Relaxed structures from a DFT study of an adlayer of NO on Ni/Si-terminated NiSi(010) (axes b < a < c)

They can include metastable forms and reference structures, such as a clean host or a free molecule. Learned potentials proposed many of the starting structures, and made any amorphous part.

A slab (N5Ni40O5Si40), relaxed in rev-vdW-DF2 with the first 32 atoms held:
90
Lattice="11.2008 0 0 -5.6004 10.3126 0 0 0 22.5" pbc="T T F"
Ni 1.742 0.04 6
Ni 7.342 0.04 6
Si -0.473 0.931 6
Si 5.128 0.931 6
Ni 1.058 2.618 6
Ni 6.659 2.618 6
Si 3.273 3.509 6
Si 8.873 3.509 6
Ni 1.742 5.196 6
Ni 7.343 5.196 6
Si -0.473 6.087 6
Si 5.128 6.087 6
Ni 1.058 7.774 6
Ni 6.659 7.774 6
Si -2.328 8.666 6
Si 3.273 8.666 6
Si 2.328 1.647 7.682
Si 7.928 1.647 7.682
Ni -1.058 2.538 7.682
Ni 4.542 2.538 7.682
Si 0.473 4.225 7.682
Si 6.073 4.225 7.682
Ni -1.742 5.117 7.682
Ni 3.858 5.117 7.682
Si -3.273 6.803 7.682
Si 2.328 6.803 7.682
Ni -1.058 7.695 7.682
Ni 4.542 7.695 7.682
Si 0.473 9.382 7.682
Si 6.073 9.382 7.682
Ni -1.742 10.273 7.682
Ni 3.858 10.273 7.682
Si 5.132 0.968 9.338
Si 3.272 3.466 9.334
Ni 7.363 5.186 9.345
Si -0.426 6.119 9.294
Si 5.165 6.108 9.324
Si -2.362 8.644 9.336
Ni 1.717 0.048 9.363
Ni 7.345 0.056 9.355
Si -0.488 0.949 9.371
Ni 1.062 2.633 9.428
Ni 6.666 2.646 9.357
Si 8.888 3.472 9.363
Ni 1.755 5.192 9.359
Ni 1.06 7.809 9.384
Ni 6.653 7.8 9.405
Si 3.307 8.711 9.376
Ni -1.668 5.114 10.897
Ni 3.903 5.051 10.918
Si 2.422 6.802 10.932
Ni -1.74 10.23 10.92
Si 2.368 1.598 11.033
Si 7.92 1.652 11.015
Si -3.29 6.698 11.018
Si 0.393 9.443 10.992
Ni 9.506 0.003 11.079
Ni 4.526 2.515 11.053
Ni -1.06 2.554 11.137
Si 0.511 4.294 11.095
Si 6.099 4.251 11.068
Ni -1.129 7.668 11.073
Ni 4.534 7.703 11.061
Si 6.078 9.424 11.096
Ni 1.092 7.841 12.369
Ni 1.087 2.675 12.484
Ni 6.619 7.765 12.489
Ni 7.206 0.083 12.614
Ni 6.773 2.702 12.598
Si 3.129 3.505 12.628
Si -0.29 6.109 12.618
Ni 1.888 0.046 12.677
Si -0.261 0.939 12.7
Si 8.838 3.464 12.707
Ni 7.266 5.284 12.749
Ni 1.984 5.408 12.707
Si 5.099 6.064 12.67
Si -2.474 8.405 12.758
Si 5.055 0.562 12.96
Si 3.23 8.271 12.965
N 5.051 2.272 13.168
N 3.362 9.982 13.175
N -2.332 4.863 13.724
N 3.615 5.938 13.713
N -2.019 10.21 13.715
O 4.112 3.066 13.924
O 9.955 0.382 13.961
O -1.2 5.687 13.989
O -1.705 8.814 14.2
O 3.522 7.284 14.306

A slab (N6Ni40O6Si40), relaxed in rev-vdW-DF2 with the first 32 atoms held:
92
Lattice="11.2008 0 0 -5.6004 10.3126 0 0 0 22.5" pbc="T T F"
Ni 1.742 0.04 6
Ni 7.342 0.04 6
Si -0.473 0.931 6
Si 5.128 0.931 6
Ni 1.058 2.618 6
Ni 6.659 2.618 6
Si 3.273 3.509 6
Si 8.873 3.509 6
Ni 1.742 5.196 6
Ni 7.343 5.196 6
Si -0.473 6.087 6
Si 5.128 6.087 6
Ni 1.058 7.774 6
Ni 6.659 7.774 6
Si -2.328 8.666 6
Si 3.273 8.666 6
Si 2.328 1.647 7.682
Si 7.928 1.647 7.682
Ni -1.058 2.538 7.682
Ni 4.542 2.538 7.682
Si 0.473 4.225 7.682
Si 6.073 4.225 7.682
Ni -1.742 5.117 7.682
Ni 3.858 5.117 7.682
Si -3.273 6.803 7.682
Si 2.328 6.803 7.682
Ni -1.058 7.695 7.682
Ni 4.542 7.695 7.682
Si 0.473 9.382 7.682
Si 6.073 9.382 7.682
Ni -1.742 10.273 7.682
Ni 3.858 10.273 7.682
Si 5.138 0.965 9.336
Si 3.267 3.461 9.325
Si -0.421 6.118 9.29
Si 5.162 6.113 9.315
Si -2.373 8.642 9.323
Ni 1.711 0.042 9.38
Ni 7.354 0.052 9.358
Si -0.494 0.945 9.374
Ni 1.057 2.627 9.434
Ni 6.665 2.647 9.36
Si 8.88 3.482 9.359
Ni 1.756 5.191 9.361
Ni 7.353 5.202 9.361
Ni 1.073 7.808 9.392
Ni 6.649 7.803 9.377
Si 3.331 8.709 9.392
Ni 3.899 5.044 10.904
Ni -1.692 5.134 10.889
Si 2.437 6.804 10.939
Ni -1.748 10.226 10.92
Si 2.366 1.609 11.035
Si 7.923 1.648 11.018
Ni 4.521 2.514 11.05
Ni -1.137 7.664 11.041
Si 0.393 9.45 10.985
Ni -1.069 2.558 11.131
Si 6.094 4.245 11.061
Si 0.488 4.304 11.087
Si -3.352 6.733 11.068
Ni 4.584 7.687 11.104
Si 6.101 9.378 11.117
Ni 3.916 10.305 11.091
Ni 1.077 7.836 12.353
Ni 1.074 2.693 12.482
Ni 7.205 0.083 12.616
Ni 6.769 2.704 12.597
Si 3.12 3.514 12.624
Si -0.313 6.109 12.614
Ni 1.895 0.061 12.667
Si -0.267 0.952 12.684
Si 8.829 3.492 12.689
Ni 1.963 5.409 12.701
Si 5.047 6.005 12.668
Si -2.419 8.486 12.66
Ni 7.233 5.282 12.75
Ni 6.594 7.782 12.838
Si 5.061 0.57 12.973
Si 3.203 8.264 12.969
N 5.045 2.28 13.166
N 3.361 9.974 13.175
N -2.36 4.861 13.75
N 3.588 5.945 13.742
N -2.009 10.222 13.751
O 4.102 3.072 13.921
O 9.973 0.364 13.952
O -1.23 5.704 13.985
O -1.71 8.795 14.158
O 3.502 7.294 14.325
N 6.434 8.123 14.504
O 6.605 8.302 15.628

A slab (N6Ni40O6Si40), relaxed in rev-vdW-DF2 with the first 32 atoms held:
92
Lattice="11.2008 0 0 -5.6004 10.3126 0 0 0 22.5" pbc="T T F"
Ni 1.742 0.04 6
Ni 7.342 0.04 6
Si -0.473 0.931 6
Si 5.128 0.931 6
Ni 1.058 2.618 6
Ni 6.659 2.618 6
Si 3.273 3.509 6
Si 8.873 3.509 6
Ni 1.742 5.196 6
Ni 7.343 5.196 6
Si -0.473 6.087 6
Si 5.128 6.087 6
Ni 1.058 7.774 6
Ni 6.659 7.774 6
Si -2.328 8.666 6
Si 3.273 8.666 6
Si 2.328 1.647 7.682
Si 7.928 1.647 7.682
Ni -1.058 2.538 7.682
Ni 4.542 2.538 7.682
Si 0.473 4.225 7.682
Si 6.073 4.225 7.682
Ni -1.742 5.117 7.682
Ni 3.858 5.117 7.682
Si -3.273 6.803 7.682
Si 2.328 6.803 7.682
Ni -1.058 7.695 7.682
Ni 4.542 7.695 7.682
Si 0.473 9.382 7.682
Si 6.073 9.382 7.682
Ni -1.742 10.273 7.682
Ni 3.858 10.273 7.682
Ni 1.736 0.039 9.343
Si 5.138 0.936 9.328
Ni 1.03 2.623 9.342
Si 3.219 3.499 9.312
Si 8.852 3.547 9.315
Si -0.454 6.084 9.347
Si 5.121 6.137 9.342
Si -2.336 8.663 9.333
Ni 7.347 0.042 9.381
Si -0.481 0.893 9.36
Ni 6.652 2.629 9.415
Ni 1.729 5.221 9.373
Ni 7.346 5.224 9.413
Ni 1.083 7.799 9.387
Ni 6.671 7.788 9.37
Si 3.29 8.667 9.362
Ni -1.068 2.545 10.9
Ni 3.837 5.113 10.937
Ni -1.05 7.684 10.95
Si 2.243 1.61 11.021
Si 7.993 1.62 11.031
Ni 4.443 2.528 11.031
Si 5.939 4.266 10.96
Si 6.116 9.357 11.041
Ni -1.737 10.259 10.963
Si 0.533 4.191 11.054
Ni -1.676 5.117 11.116
Si 2.296 6.812 11.079
Si -3.2 6.861 11.064
Ni 4.51 7.684 11.072
Si 0.458 9.409 11.066
Ni 3.847 10.235 11.136
Ni 6.625 2.696 12.393
Ni 7.234 5.239 12.473
Ni 1.671 0.117 12.64
Si 5.175 1.002 12.569
Si 8.737 3.518 12.602
Ni 0.94 7.821 12.648
Si 3.086 8.639 12.645
Si -0.44 0.842 12.694
Ni 1.026 2.673 12.67
Si 3.161 3.324 12.699
Ni 1.865 5.216 12.667
Si -0.3 5.899 12.735
Ni 6.841 7.857 12.674
Ni 7.328 0.132 12.826
Si 5.084 5.751 12.992
Si -2.203 8.442 12.967
N 5.079 7.459 13.228
N -2.352 10.068 13.534
N 3.575 5.086 13.7
N -0.729 7.717 13.708
N -0.485 2.222 13.754
O 4.311 0.634 13.972
O -1.632 3.032 14.006
O 4.054 8.203 13.957
O 3.884 3.681 14.179
O -1.044 6.32 14.187
N 7.377 0.39 14.515
O 7.078 0.458 15.627

A slab (N6Ni40O6Si40), relaxed in rev-vdW-DF2 with the first 32 atoms held:
92
Lattice="11.2008 0 0 -5.6004 10.3126 0 0 0 22.5" pbc="T T F"
Ni 1.742 0.04 6
Ni 7.342 0.04 6
Si -0.473 0.931 6
Si 5.128 0.931 6
Ni 1.058 2.618 6
Ni 6.659 2.618 6
Si 3.273 3.509 6
Si 8.873 3.509 6
Ni 1.742 5.196 6
Ni 7.343 5.196 6
Si -0.473 6.087 6
Si 5.128 6.087 6
Ni 1.058 7.774 6
Ni 6.659 7.774 6
Si -2.328 8.666 6
Si 3.273 8.666 6
Si 2.328 1.647 7.682
Si 7.928 1.647 7.682
Ni -1.058 2.538 7.682
Ni 4.542 2.538 7.682
Si 0.473 4.225 7.682
Si 6.073 4.225 7.682
Ni -1.742 5.117 7.682
Ni 3.858 5.117 7.682
Si -3.273 6.803 7.682
Si 2.328 6.803 7.682
Ni -1.058 7.695 7.682
Ni 4.542 7.695 7.682
Si 0.473 9.382 7.682
Si 6.073 9.382 7.682
Ni -1.742 10.273 7.682
Ni 3.858 10.273 7.682
Si -0.478 0.965 9.348
Ni 1.06 2.623 9.349
Si 3.272 3.459 9.345
Ni 1.752 5.194 9.326
Si 5.169 6.121 9.312
Si 3.232 8.665 9.321
Ni 1.734 0.043 9.368
Ni 7.311 0.062 9.39
Si 5.119 0.933 9.357
Ni 6.66 2.626 9.377
Si 8.899 3.514 9.366
Ni 7.369 5.199 9.422
Si -0.46 6.083 9.35
Ni 1.032 7.805 9.352
Ni 6.675 7.803 9.419
Si -2.302 8.697 9.363
Ni 3.86 5.103 10.845
Ni 3.836 10.271 10.929
Si 2.298 1.617 11.038
Si 0.589 4.192 11.016
Si 6 4.188 11.021
Si -3.171 6.841 11.018
Si 2.273 6.805 10.98
Ni -1.054 7.679 11.027
Si 5.983 9.446 11.021
Ni -1.696 10.262 11.044
Si 7.931 1.693 11.066
Ni -1.079 2.548 11.076
Ni 4.545 2.495 11.125
Ni -1.654 5.126 11.122
Ni 4.457 7.696 11.052
Si 0.514 9.354 11.101
Ni 6.62 7.803 12.448
Ni 7.262 5.28 12.468
Ni 7.472 0.096 12.648
Si 5.312 0.88 12.62
Ni 1.183 2.709 12.648
Si 8.77 3.63 12.639
Ni 1.93 5.255 12.59
Si 5.117 6.077 12.605
Ni 1.535 0.1 12.666
Si -0.248 5.831 12.717
Ni 1.007 7.789 12.69
Si 3.134 8.505 12.684
Ni 6.668 2.685 12.845
Si 3.285 3.387 12.758
Si 10.59 0.64 12.963
Si -2.462 8.265 13.038
N -2.269 9.989 13.086
N -0.548 2.338 13.26
N 3.685 5.362 13.46
N 3.527 10.284 13.751
O 4.313 0.384 13.897
N -0.34 7.077 13.909
O -1.524 3.143 13.984
O 4.046 4.064 14.122
O 3.839 8.861 14.172
O -1.634 7.565 14.322
N 6.68 2.775 14.558
O 7.102 2.678 15.627

A slab (N8Ni40O8Si40), relaxed in rev-vdW-DF2 with the first 32 atoms held:
96
Lattice="11.2008 0 0 -5.6004 10.3126 0 0 0 22.5" pbc="T T F"
Ni 1.742 0.04 6
Ni 7.342 0.04 6
Si -0.473 0.931 6
Si 5.128 0.931 6
Ni 1.058 2.618 6
Ni 6.659 2.618 6
Si 3.273 3.509 6
Si 8.873 3.509 6
Ni 1.742 5.196 6
Ni 7.343 5.196 6
Si -0.473 6.087 6
Si 5.128 6.087 6
Ni 1.058 7.774 6
Ni 6.659 7.774 6
Si -2.328 8.666 6
Si 3.273 8.666 6
Si 2.328 1.647 7.682
Si 7.928 1.647 7.682
Ni -1.058 2.538 7.682
Ni 4.542 2.538 7.682
Si 0.473 4.225 7.682
Si 6.073 4.225 7.682
Ni -1.742 5.117 7.682
Ni 3.858 5.117 7.682
Si -3.273 6.803 7.682
Si 2.328 6.803 7.682
Ni -1.058 7.695 7.682
Ni 4.542 7.695 7.682
Si 0.473 9.382 7.682
Si 6.073 9.382 7.682
Ni -1.742 10.273 7.682
Ni 3.858 10.273 7.682
Si 5.169 0.922 9.312
Si -0.462 0.966 9.321
Si 3.233 3.496 9.283
Si -0.424 6.124 9.287
Si 5.163 6.116 9.317
Si -2.351 8.644 9.341
Ni 7.352 0.038 9.377
Ni 1.718 0.05 9.398
Ni 1.06 2.644 9.406
Ni 6.671 2.634 9.374
Si 8.874 3.468 9.357
Ni 1.74 5.217 9.402
Ni 7.349 5.195 9.368
Ni 1.067 7.808 9.374
Ni 6.658 7.8 9.394
Si 3.304 8.667 9.369
Ni 4.516 2.504 10.92
Ni -1.688 5.11 10.871
Ni 3.881 5.064 10.893
Ni -1.728 10.253 10.918
Ni 3.897 10.31 10.933
Si 2.375 6.875 11.021
Si 2.336 1.647 11.068
Si 7.896 1.614 11.069
Ni -1.034 2.546 11.142
Si 0.53 4.23 11.137
Si 6.073 4.224 11.06
Si -3.324 6.728 11.072
Ni -1.086 7.661 11.083
Ni 4.553 7.704 11.124
Si 0.431 9.408 11.058
Si 6.076 9.366 11.094
Si 3.199 3.506 12.544
Ni 1.855 0.06 12.617
Si -0.344 0.879 12.601
Ni 6.703 2.695 12.62
Si 8.787 3.507 12.634
Si -0.355 6.018 12.579
Si 5.065 5.99 12.645
Ni 7.213 0.087 12.678
Ni 7.249 5.276 12.722
Ni 1.983 5.39 12.682
Ni 1.034 7.815 12.734
Si -2.413 8.521 12.656
Ni 1.061 2.638 12.838
Ni 6.6 7.778 12.823
Si 5.014 0.716 12.91
Si 3.328 8.31 12.992
N 3.214 9.955 13.537
N 5.175 2.304 13.575
N 3.63 5.92 13.738
N -2.068 10.307 13.684
N -2.38 4.799 13.8
O 4.076 3.15 13.94
O 9.98 0.399 13.96
O -1.216 5.627 13.986
O -1.788 8.904 14.174
O 3.566 7.261 14.312
N 0.787 8.12 14.406
N 1.045 2.837 14.54
N 6.463 8.102 14.498
O 0.963 8.216 15.539
O 6.671 8.215 15.626
O 1.31 2.692 15.656

A slab (N8Ni40O8Si40), relaxed in rev-vdW-DF2 with the first 32 atoms held:
96
Lattice="11.2008 0 0 -5.6004 10.3126 0 0 0 22.5" pbc="T T F"
Ni 1.742 0.04 6
Ni 7.342 0.04 6
Si -0.473 0.931 6
Si 5.128 0.931 6
Ni 1.058 2.618 6
Ni 6.659 2.618 6
Si 3.273 3.509 6
Si 8.873 3.509 6
Ni 1.742 5.196 6
Ni 7.343 5.196 6
Si -0.473 6.087 6
Si 5.128 6.087 6
Ni 1.058 7.774 6
Ni 6.659 7.774 6
Si -2.328 8.666 6
Si 3.273 8.666 6
Si 2.328 1.647 7.682
Si 7.928 1.647 7.682
Ni -1.058 2.538 7.682
Ni 4.542 2.538 7.682
Si 0.473 4.225 7.682
Si 6.073 4.225 7.682
Ni -1.742 5.117 7.682
Ni 3.858 5.117 7.682
Si -3.273 6.803 7.682
Si 2.328 6.803 7.682
Ni -1.058 7.695 7.682
Ni 4.542 7.695 7.682
Si 0.473 9.382 7.682
Si 6.073 9.382 7.682
Ni -1.742 10.273 7.682
Ni 3.858 10.273 7.682
Si 5.169 0.922 9.312
Si -0.462 0.966 9.321
Si 3.233 3.496 9.283
Si -0.424 6.124 9.287
Si 5.162 6.116 9.317
Si -2.351 8.644 9.341
Ni 7.352 0.038 9.377
Ni 1.718 0.05 9.398
Ni 1.06 2.644 9.406
Ni 6.671 2.634 9.374
Si 8.874 3.468 9.357
Ni 1.74 5.217 9.402
Ni 7.349 5.195 9.368
Ni 1.067 7.808 9.375
Ni 6.658 7.8 9.394
Si 3.304 8.667 9.369
Ni 4.516 2.504 10.92
Ni -1.688 5.11 10.871
Ni 3.881 5.064 10.893
Ni -1.728 10.253 10.918
Ni 3.897 10.31 10.933
Si 2.375 6.875 11.021
Si 2.336 1.648 11.068
Si 7.896 1.614 11.069
Ni -1.035 2.546 11.142
Si 0.53 4.23 11.137
Si 6.073 4.224 11.06
Si -3.324 6.728 11.072
Ni -1.086 7.662 11.083
Ni 4.553 7.704 11.124
Si 0.43 9.408 11.059
Si 6.076 9.366 11.094
Si 3.199 3.506 12.544
Ni 1.855 0.06 12.617
Si -0.344 0.879 12.601
Ni 6.703 2.695 12.62
Si 8.787 3.507 12.633
Si -0.355 6.018 12.58
Si 5.065 5.99 12.644
Ni 7.213 0.088 12.678
Ni 7.249 5.276 12.722
Ni 1.983 5.39 12.681
Ni 1.034 7.816 12.733
Si -2.413 8.521 12.656
Ni 1.061 2.639 12.838
Ni 6.6 7.779 12.824
Si 5.013 0.716 12.91
Si 3.327 8.311 12.992
N 3.214 9.956 13.538
N 5.175 2.305 13.574
N 3.63 5.921 13.738
N -2.068 10.307 13.684
N -2.38 4.799 13.8
O 4.076 3.15 13.94
O 9.98 0.399 13.96
O -1.216 5.626 13.986
O -1.788 8.904 14.175
O 3.566 7.262 14.312
N 0.786 8.121 14.406
N 1.039 2.836 14.54
N 6.464 8.106 14.498
O 0.962 8.219 15.539
O 6.672 8.224 15.625
O 1.294 2.689 15.658

A slab (N8Ni40O8Si40), relaxed in rev-vdW-DF2 with the first 32 atoms held:
96
Lattice="11.2008 0 0 -5.6004 10.3126 0 0 0 22.5" pbc="T T F"
Ni 1.742 0.04 6
Ni 7.342 0.04 6
Si -0.473 0.931 6
Si 5.128 0.931 6
Ni 1.058 2.618 6
Ni 6.659 2.618 6
Si 3.273 3.509 6
Si 8.873 3.509 6
Ni 1.742 5.196 6
Ni 7.343 5.196 6
Si -0.473 6.087 6
Si 5.128 6.087 6
Ni 1.058 7.774 6
Ni 6.659 7.774 6
Si -2.328 8.666 6
Si 3.273 8.666 6
Si 2.328 1.647 7.682
Si 7.928 1.647 7.682
Ni -1.058 2.538 7.682
Ni 4.542 2.538 7.682
Si 0.473 4.225 7.682
Si 6.073 4.225 7.682
Ni -1.742 5.117 7.682
Ni 3.858 5.117 7.682
Si -3.273 6.803 7.682
Si 2.328 6.803 7.682
Ni -1.058 7.695 7.682
Ni 4.542 7.695 7.682
Si 0.473 9.382 7.682
Si 6.073 9.382 7.682
Ni -1.742 10.273 7.682
Ni 3.858 10.273 7.682
Si 5.169 0.922 9.312
Si -0.462 0.966 9.321
Si 3.233 3.495 9.283
Si -0.424 6.124 9.287
Si 5.162 6.116 9.318
Si -2.351 8.644 9.341
Ni 7.352 0.038 9.377
Ni 1.718 0.051 9.398
Ni 1.06 2.644 9.405
Ni 6.671 2.634 9.374
Si 8.874 3.468 9.356
Ni 1.74 5.217 9.402
Ni 7.349 5.195 9.368
Ni 1.067 7.808 9.375
Ni 6.658 7.8 9.394
Si 3.305 8.667 9.37
Ni 4.515 2.504 10.92
Ni -1.687 5.11 10.871
Ni 3.881 5.064 10.893
Ni -1.729 10.254 10.918
Ni 3.897 10.311 10.934
Si 2.375 6.875 11.02
Si 2.334 1.648 11.069
Si 7.896 1.614 11.069
Ni -1.035 2.546 11.142
Si 0.53 4.23 11.137
Si 6.073 4.224 11.06
Si -3.324 6.728 11.071
Ni -1.086 7.661 11.083
Ni 4.553 7.704 11.124
Si 0.43 9.408 11.058
Si 6.076 9.366 11.095
Si 3.198 3.506 12.544
Ni 1.855 0.061 12.618
Si -0.344 0.879 12.602
Ni 6.703 2.696 12.621
Si 8.786 3.508 12.633
Si -0.355 6.018 12.579
Si 5.064 5.99 12.644
Ni 7.213 0.087 12.677
Ni 7.249 5.277 12.722
Ni 1.983 5.39 12.681
Ni 1.034 7.815 12.733
Si -2.413 8.522 12.655
Ni 1.059 2.64 12.841
Ni 6.6 7.778 12.823
Si 5.013 0.715 12.91
Si 3.328 8.311 12.993
N 3.213 9.955 13.537
N 5.174 2.304 13.574
N 3.63 5.92 13.738
N -2.067 10.306 13.685
N -2.38 4.798 13.801
O 4.074 3.149 13.94
O 9.979 0.399 13.96
O -1.216 5.625 13.986
O -1.787 8.902 14.174
O 3.566 7.261 14.312
N 0.787 8.12 14.406
N 1.019 2.853 14.54
N 6.467 8.098 14.499
O 0.962 8.216 15.539
O 6.68 8.206 15.626
O 1.242 2.727 15.666

A slab (N10Ni40O10Si40), relaxed in rev-vdW-DF2 with the first 32 atoms held:
100
Lattice="11.2008 0 0 -5.6004 10.3126 0 0 0 22.5" pbc="T T F"
Ni 1.742 0.04 6
Ni 7.342 0.04 6
Si -0.473 0.931 6
Si 5.128 0.931 6
Ni 1.058 2.618 6
Ni 6.659 2.618 6
Si 3.273 3.509 6
Si 8.873 3.509 6
Ni 1.742 5.196 6
Ni 7.343 5.196 6
Si -0.473 6.087 6
Si 5.128 6.087 6
Ni 1.058 7.774 6
Ni 6.659 7.774 6
Si -2.328 8.666 6
Si 3.273 8.666 6
Si 2.328 1.647 7.682
Si 7.928 1.647 7.682
Ni -1.058 2.538 7.682
Ni 4.542 2.538 7.682
Si 0.473 4.225 7.682
Si 6.073 4.225 7.682
Ni -1.742 5.117 7.682
Ni 3.858 5.117 7.682
Si -3.273 6.803 7.682
Si 2.328 6.803 7.682
Ni -1.058 7.695 7.682
Ni 4.542 7.695 7.682
Si 0.473 9.382 7.682
Si 6.073 9.382 7.682
Ni -1.742 10.273 7.682
Ni 3.858 10.273 7.682
Si -0.477 0.948 9.345
Si 5.145 0.937 9.332
Ni 1.067 2.626 9.326
Si -0.418 6.108 9.291
Si 5.154 6.101 9.33
Ni 1.063 7.819 9.348
Si -2.34 8.672 9.34
Ni 1.732 0.062 9.359
Ni 7.353 0.075 9.383
Ni 6.666 2.611 9.365
Si 8.888 3.443 9.391
Si 3.3 3.501 9.39
Ni 1.735 5.184 9.385
Ni 7.34 5.178 9.368
Ni 6.655 7.817 9.395
Si 3.287 8.711 9.363
Ni -1.719 5.114 10.829
Ni -1.722 10.248 10.942
Si 2.341 1.713 11.01
Si 6.046 4.157 11.027
Ni 3.898 5.147 10.971
Si -3.238 6.798 10.992
Si 2.328 6.836 10.97
Si 0.451 9.422 11.035
Ni 3.905 10.277 11.041
Si 7.949 1.733 11.117
Ni -1.018 2.401 11.085
Ni 4.544 2.436 11.115
Si 0.407 4.144 11.056
Ni -1.023 7.678 11.056
Ni 4.578 7.737 11.082
Si -5.131 9.495 11.079
Ni 7.391 5.188 12.482
Ni 1.676 5.302 12.472
Si 5.339 6.098 12.521
Ni 7.335 0.036 12.591
Ni 1.899 0.097 12.562
Si -0.461 5.989 12.565
Ni 6.662 2.721 12.7
Ni 6.755 7.844 12.709
Si 3.26 8.54 12.681
Si -2.27 8.567 12.668
Ni 1.239 2.693 12.753
Ni 1.087 7.798 12.758
Si 5.245 0.855 12.937
Si 3.527 3.173 13.022
N 3.398 4.909 13.07
Si 10.229 1.229 13.169
N 3.709 0.029 13.416
N 8.967 0.013 13.583
N 0.574 0.466 13.823
O 4.345 5.719 13.839
N -2.621 5.172 13.918
Si 8.362 3.456 13.982
O -1.304 5.78 14.013
N 5.547 2.027 14.229
N -1.358 2.566 14.228
O -1.641 9.048 14.164
O 3.83 9.041 14.19
O 4.299 2.743 14.455
N 1.077 3.039 14.479
N 6.703 7.811 14.46
N 0.945 7.978 14.456
O 0.751 0.296 15.032
O 8.694 2.453 15.286
O 7.054 7.292 15.427
O 1.336 2.76 15.568
O 1.232 8.075 15.564

A slab (N10Ni40O10Si40), relaxed in rev-vdW-DF2 with the first 32 atoms held:
100
Lattice="11.2008 0 0 -5.6004 10.3126 0 0 0 22.5" pbc="T T F"
Ni 1.742 0.04 6
Ni 7.342 0.04 6
Si -0.473 0.931 6
Si 5.128 0.931 6
Ni 1.058 2.618 6
Ni 6.659 2.618 6
Si 3.273 3.509 6
Si 8.873 3.509 6
Ni 1.742 5.196 6
Ni 7.343 5.196 6
Si -0.473 6.087 6
Si 5.128 6.087 6
Ni 1.058 7.774 6
Ni 6.659 7.774 6
Si -2.328 8.666 6
Si 3.273 8.666 6
Si 2.328 1.647 7.682
Si 7.928 1.647 7.682
Ni -1.058 2.538 7.682
Ni 4.542 2.538 7.682
Si 0.473 4.225 7.682
Si 6.073 4.225 7.682
Ni -1.742 5.117 7.682
Ni 3.858 5.117 7.682
Si -3.273 6.803 7.682
Si 2.328 6.803 7.682
Ni -1.058 7.695 7.682
Ni 4.542 7.695 7.682
Si 0.473 9.382 7.682
Si 6.073 9.382 7.682
Ni -1.742 10.273 7.682
Ni 3.858 10.273 7.682
Si 5.159 0.956 9.312
Si 3.23 3.48 9.299
Si -0.444 6.109 9.295
Si 5.198 6.092 9.307
Ni 1.063 7.803 9.349
Si -2.363 8.671 9.323
Ni 1.7 0.053 9.398
Ni 7.356 0.063 9.363
Si -0.512 0.948 9.385
Ni 1.032 2.632 9.379
Ni 6.674 2.641 9.371
Si 8.904 3.467 9.386
Ni 1.733 5.2 9.381
Ni 7.373 5.183 9.374
Ni 6.659 7.806 9.391
Si 3.323 8.694 9.39
Ni 4.463 2.533 10.944
Ni -1.681 5.127 10.916
Ni 3.944 5.063 10.917
Si 2.403 6.833 10.927
Ni -1.735 10.274 10.921
Si -3.273 6.777 11.034
Ni -1.063 7.722 11.04
Si 0.465 9.448 10.99
Ni 3.866 10.249 11.033
Si 2.28 1.645 11.055
Si 7.913 1.731 11.105
Si 6.2 4.065 11.129
Si 0.491 4.239 11.114
Ni 4.603 7.616 11.121
Si 6.032 9.412 11.117
Ni -1.043 2.521 11.155
Si 3.149 3.563 12.549
Si -0.333 6.131 12.536
Ni 7.336 0.08 12.592
Ni 7.452 5.208 12.627
Ni 1.911 5.42 12.649
Si 5.33 5.93 12.585
Ni 1.072 7.875 12.64
Si -2.391 8.633 12.623
Ni 1.726 0.124 12.681
Ni 1.095 2.707 12.741
Ni 6.697 7.815 12.789
Si 5.132 0.612 12.852
Si 10.652 0.968 12.94
N 5.13 2.354 12.896
Si 9.201 3.357 13.04
Si 3.328 7.821 13.035
N 3.586 10.244 13.145
Ni 7.019 2.704 13.16
N 3.628 0.047 13.686
N -2.24 4.948 13.71
O 4.159 2.994 13.776
N 3.181 6.276 13.872
O -1.152 5.869 13.978
O 3.853 9.083 14.007
O 4.531 5.735 14.068
O -1.721 8.943 14.142
N 9.945 2.191 14.334
N 0.909 8.348 14.297
N 0.615 3.116 14.43
N 6.621 7.995 14.497
N 7.063 2.841 14.896
O 9.412 1.954 15.427
O 1.151 8.511 15.416
O 0.828 3.431 15.53
O -4.237 8.094 15.591
O 6.607 3.337 15.833
